Relaxed surfaces of Ti3Mn3N (Fd-3m)

Miller indices refer to the conventional cell with roughly a = 11.1 Å. A slab's termination, or an adsorbate's site, needn't be the most stable one. Unless it was free, the lattice is the bulk crystal's, which may come from another functional.

A (111) slab (24 Mn, 8 N and 24 Ti atoms, net moment 5.8 μB), relaxed in r2SCAN with the first 21 atoms held:
56
Lattice="7.9919 0 0 -3.996 6.9212 0 0 0 26.2133" pbc="T T F"
Ti 1.998 0.542 11.572
Ti -0.53 4.92 11.572
Ti 4.526 4.92 11.572
N 0 0 11.955
N 3.996 0 11.955
N -1.998 3.461 11.955
Mn 1.998 3.461 11.955
Ti -0.53 2.001 12.338
Ti 4.526 2.001 12.338
Ti 1.998 6.379 12.338
Mn 1.998 1.972 13.875
Mn 0.709 4.205 13.875
Mn 3.287 4.205 13.875
Ti -1.998 4.072 13.969
Ti -3.466 6.615 13.969
Ti -0.53 6.615 13.969
Mn 5.994 1.154 14.454
Mn 0 2.307 15.217
Mn 3.996 2.307 15.217
N -1.998 5.768 15.217
Mn 1.998 5.768 15.217
Mn -1.998 4.201 7.141
Mn -3.354 6.551 7.141
Mn -0.642 6.551 7.141
Ti -0.527 2.003 7.629
Ti 4.523 2.003 7.629
Ti 1.998 6.376 7.629
Mn 1.998 3.461 7.761
Mn 1.998 1.088 8.649
Mn -0.057 4.647 8.649
Mn 4.053 4.647 8.649
N 5.994 1.154 8.72
Mn -1.998 5.768 9.449
Mn 0.7 2.711 9.946
Mn 3.296 2.711 9.946
Mn 1.998 4.959 9.946
Ti 4.511 0.297 9.96
Ti 7.477 0.297 9.96
Ti 5.994 2.866 9.96
Mn 1.998 3.461 15.988
Ti 1.998 0.574 16.359
Ti -0.502 4.904 16.359
Ti 4.497 4.904 16.359
Mn 4.723 0.42 16.613
Mn 7.265 0.42 16.613
Mn 5.994 2.621 16.613
Ti 0.55 2.625 17.999
Ti 3.446 2.625 17.999
Ti 1.998 5.132 17.999
N 1.998 1.166 18.508
N 0.011 4.608 18.508
N 3.985 4.608 18.508
Ti -1.998 4.101 18.644
Ti -3.442 6.601 18.644
Ti -0.554 6.601 18.644
Mn 5.994 1.154 18.744

A (110) slab (36 Mn, 12 N and 36 Ti atoms, net moment 16.2 μB), relaxed in r2SCAN with the first 28 atoms held:
84
Lattice="7.9919 0 0 0 11.3023 0 0 0 25.3985" pbc="T T F"
Mn 5.994 0.501 11.346
Mn 1.998 10.801 11.346
Ti 0.53 4.238 11.525
Ti 3.466 4.238 11.525
Ti 4.526 7.064 11.525
Ti 7.462 7.064 11.525
N 1.998 2.826 12.055
Mn 5.994 2.826 12.055
Mn 1.998 8.477 12.055
N 5.994 8.477 12.055
Ti 0.53 1.413 12.584
Ti 3.466 1.413 12.584
Ti 4.526 9.89 12.584
Ti 7.462 9.89 12.584
Mn 5.994 5.15 12.763
Mn 1.998 6.152 12.763
N 0 0 14.053
N 3.996 0 14.053
Ti 5.994 0.664 14.053
Mn 4.705 3.327 14.053
Mn 7.283 3.327 14.053
Ti 1.998 3.489 14.053
Mn 0 5.651 14.053
Mn 3.996 5.651 14.053
Ti 5.994 7.813 14.053
Mn 0.709 7.976 14.053
Mn 3.287 7.976 14.053
Ti 1.998 10.639 14.053
Mn 5.994 5.159 7.166
Mn 1.998 6.144 7.166
Ti 0.519 1.477 7.743
Ti 3.477 1.477 7.743
Ti 4.515 9.825 7.743
Ti 7.473 9.825 7.743
N 1.998 2.894 7.988
Mn 5.994 2.923 7.996
Mn 1.998 8.379 7.996
N 5.994 8.408 7.988
Ti 0.562 4.248 8.615
Ti 3.434 4.248 8.615
Ti 4.558 7.055 8.615
Ti 7.43 7.055 8.615
Mn 5.994 0.473 8.653
Mn 1.998 10.829 8.653
Mn 4.681 2.314 9.988
Mn 7.307 2.314 9.988
Mn 0.685 8.988 9.988
Mn 3.311 8.988 9.988
Mn 0 0 10.112
Mn 3.996 0 10.112
Ti 1.998 2.137 10.101
Ti 5.994 5.003 10.058
N 0 5.651 10.051
N 3.996 5.651 10.051
Ti 1.998 6.3 10.058
Ti 5.994 9.165 10.101
Mn 5.994 5.12 15.332
Mn 1.998 6.182 15.332
Ti 0.513 1.399 15.507
Ti 3.483 1.399 15.507
Ti 4.508 9.903 15.507
Ti 7.479 9.903 15.507
N 1.998 2.831 16.003
N 5.994 8.471 16.003
Mn 5.994 2.781 16.125
Mn 1.998 8.521 16.125
Ti 0.499 4.236 16.57
Ti 3.497 4.236 16.57
Ti 4.495 7.067 16.57
Ti 7.493 7.067 16.57
Mn 5.994 0.423 16.795
Mn 1.998 10.879 16.795
Ti 1.998 2.179 17.865
N 0 5.651 17.887
N 3.996 5.651 17.887
Ti 5.994 9.123 17.865
Ti 5.994 5.109 17.963
Ti 1.998 6.193 17.963
Mn 0 0 18.173
Mn 3.996 0 18.173
Mn 4.668 2.431 18.205
Mn 7.32 2.431 18.205
Mn 0.672 8.872 18.205
Mn 3.324 8.872 18.205

A (331) slab (48 Mn, 16 N and 48 Ti atoms, net moment 17.2 μB), relaxed in r2SCAN with the first 51 atoms held:
112
Lattice="7.9919 0 0 3.996 17.418 0 0 0 26.6332" pbc="T T F"
Mn 5.994 1.7 11.275
Ti 5.994 13.48 11.279
N 1.998 4.125 11.431
Mn 5.994 4.125 11.431
Mn 1.998 7.526 11.357
N 3.996 12.834 11.431
N 7.992 12.834 11.431
Mn 1.998 0.725 11.504
Mn 5.994 6.55 11.587
Ti 9.99 12.188 11.583
Ti 5.994 9.438 12.231
Mn 3.287 9.596 12.194
Mn 8.701 9.596 12.194
Ti 3.466 2.872 12.271
Ti 8.522 2.872 12.271
Ti 3.466 14.546 12.536
Ti 8.522 14.546 12.536
Mn 3.996 7.334 12.727
Mn 7.992 7.334 12.727
Mn 5.994 16.043 12.727
N 9.99 16.043 12.727
Ti 4.526 0.122 12.919
Ti 7.462 0.122 12.919
Ti 1.998 5.23 13.223
Ti 4.526 11.796 13.184
Ti 7.462 11.796 13.184
Mn 4.705 5.071 13.261
Mn 7.283 5.071 13.261
Ti 5.994 2.479 13.872
Mn 1.998 8.117 13.867
N 3.996 1.833 14.024
N 7.992 1.833 14.024
N 5.994 10.542 14.024
Mn 9.99 10.542 14.024
Mn 5.994 13.943 13.95
Mn 5.994 7.142 14.097
Ti 1.998 1.188 14.176
Mn 9.99 12.968 14.18
Ti 9.99 15.855 14.824
Mn 4.705 16.014 14.787
Mn 7.283 16.014 14.787
Ti 4.526 9.289 14.864
Ti 7.462 9.289 14.864
Ti 3.466 3.545 15.129
Ti 8.522 3.545 15.129
N 1.998 5.042 15.32
Mn 5.994 5.042 15.32
Mn 3.996 13.751 15.32
Mn 7.992 13.751 15.32
Ti 3.466 6.539 15.512
Ti 8.522 6.539 15.512
Mn 5.994 3.478 7.36
N 1.998 3.35 7.518
Ti 0.525 1.895 7.584
Ti 3.471 1.895 7.584
Ti 3.449 4.77 7.949
Ti 8.539 4.77 7.949
Ti 8.509 16.4 8.24
Ti 11.471 16.4 8.24
Mn 5.994 1.138 8.633
Mn 5.994 14.808 8.724
N 9.99 15.08 8.809
Mn 1.998 0.096 8.869
N 4.014 6.514 8.851
N 7.974 6.514 8.851
Ti 1.998 7.1 8.915
Ti 5.994 5.808 9.093
Mn 4.709 3.217 9.532
Mn 7.279 3.217 9.532
Ti 1.998 3.003 9.732
Ti 3.408 13.95 9.793
Ti 8.58 13.95 9.793
Ti 4.542 8.115 10.035
Ti 7.446 8.115 10.035
Mn 9.99 9.73 9.951
N 5.994 9.625 10.061
Mn 3.992 0.942 10.182
Mn 7.996 0.942 10.182
Ti 4.566 11.085 10.413
Ti 7.421 11.085 10.413
Mn 4.716 16.034 10.573
Mn 7.272 16.034 10.573
Ti 3.49 5.394 10.694
Ti 8.498 5.394 10.694
Ti 9.99 16.309 10.679
Ti 5.994 11.677 15.625
Ti 4.508 0.825 15.76
Ti 7.48 0.825 15.76
Mn 3.297 11.417 15.977
Mn 8.691 11.417 15.977
Ti 9.99 8.764 16.418
N 4 8.221 16.472
N 7.988 8.221 16.472
Mn 5.994 2.921 16.614
Mn 5.994 14.52 16.592
N 9.99 17 16.591
Ti 5.994 7.704 16.671
Mn 5.994 17.052 16.678
Mn 1.998 2.052 16.83
Mn 9.99 13.591 16.86
Ti 1.998 4.784 17.271
Ti 8.511 15.813 17.292
Ti 11.469 15.813 17.292
Mn 4.696 5.147 17.521
Mn 7.292 5.147 17.521
Mn 3.995 2.765 17.934
Mn 7.993 2.765 17.934
Ti 5.994 0.72 18.26
Mn 0.647 0.468 18.671
Mn 3.349 0.468 18.671
Mn 5.994 3.435 19.329
Mn 1.998 2.831 19.493

A (311) slab (36 Mn, 12 N and 36 Ti atoms, net moment 15.7 μB), relaxed in r2SCAN with the first 34 atoms held:
84
Lattice="7.9919 0 0 -3.996 13.2531 0 0 0 24.8743" pbc="T T F"
Mn 0.709 1.418 10.456
Mn 3.287 1.418 10.456
Ti -0.53 4.094 10.709
Ti 4.526 4.094 10.709
Ti 1.998 5.741 10.657
Mn -1.998 8.686 10.758
Ti 0.53 12.527 11.561
Ti 3.466 12.527 11.561
Mn 1.998 8.259 11.664
Mn 1.998 3.012 11.761
N 5.994 3.012 11.761
Mn 0 9.639 11.761
Mn 3.996 9.639 11.761
Mn -1.998 11.019 11.857
Ti -0.53 6.75 11.961
Ti 4.526 6.75 11.961
Ti -0.53 1.93 12.813
Ti 4.526 1.93 12.813
Mn 1.998 10.591 12.764
Ti 1.998 0.283 12.864
Mn 0.709 4.606 13.066
Mn 3.287 4.606 13.066
Ti 5.994 4.536 13.213
N 0 0 13.465
N 3.996 0 13.465
N -1.998 6.627 13.465
Mn 1.998 6.627 13.465
Ti -1.998 8.717 13.716
Mn 0.709 8.647 13.863
Mn 3.287 8.647 13.863
Ti -0.53 11.323 14.117
Ti 4.526 11.323 14.117
Ti 1.998 12.97 14.065
Mn 1.998 2.662 14.166
Mn 5.994 1.374 7.04
Mn 1.998 1.011 8.058
Mn -1.998 8.631 8.232
Ti 0.501 5.241 8.283
Ti 3.495 5.241 8.283
Mn -0.108 2.418 8.365
Mn 4.104 2.418 8.365
Mn 5.994 3.89 8.36
Ti 0.55 12.883 8.713
Ti 3.446 12.883 8.713
N 1.998 8.943 8.765
Mn 1.998 3.422 9.273
Ti 0.543 7.913 9.403
Ti 3.453 7.913 9.403
Ti 5.994 6.267 9.518
Mn -0.692 10.591 9.561
Mn 4.688 10.591 9.561
Ti 1.998 10.562 9.756
Mn -1.998 12.651 10.029
N -0.002 6.011 10.077
N 3.998 6.011 10.077
N 1.998 12.684 10.08
Ti 5.994 1.529 10.357
Ti -0.503 6.489 14.878
Ti 4.499 6.489 14.878
Mn 5.994 2.231 15.119
Mn -0.039 3.616 15.151
Mn 4.035 3.616 15.151
N -1.998 10.235 15.196
Mn 1.998 10.254 15.24
Ti 0.509 0.766 15.347
Ti 3.487 0.766 15.347
Mn 1.998 4.995 15.331
Ti -0.507 9.156 16.141
Ti 4.503 9.156 16.141
Ti 1.998 7.528 16.181
Mn 5.994 4.667 16.276
Ti -1.998 11.851 16.511
Mn 0.68 11.731 16.605
Mn 3.316 11.731 16.605
N 1.998 0.551 16.702
Mn 5.994 0.598 16.913
Ti 1.998 2.535 16.936
N 0.028 7.317 16.893
N 3.968 7.317 16.893
Ti -1.998 6.988 17.218
Ti 0.447 5.381 17.289
Ti 3.549 5.381 17.289
Mn -0.656 2.771 17.427
Mn 4.652 2.771 17.427
